Relaxed crystal structures

AlS (R3m), relaxed in HSE06:
{"group": "R3m", "cell": {"a": 3.562, "c": 26.762}, "sites": [["Al", "3a", 0, 0, 0], ["Al", "3a", 0, 0, 0.0969], ["S", "3a", 0, 0, 0.2941], ["S", "3a", 0, 0, 0.4695]]}

Ga2S3 (Imm2), relaxed in HSE06:
{"group": "Imm2", "cell": {"a": 3.688, "b": 11.194, "c": 5.401}, "sites": [["Ga", "4d", 0, 0.3407, 0], ["S", "2b", 0, 0.5, 0.7599], ["S", "4d", 0, 0.168, 0.7613]]}
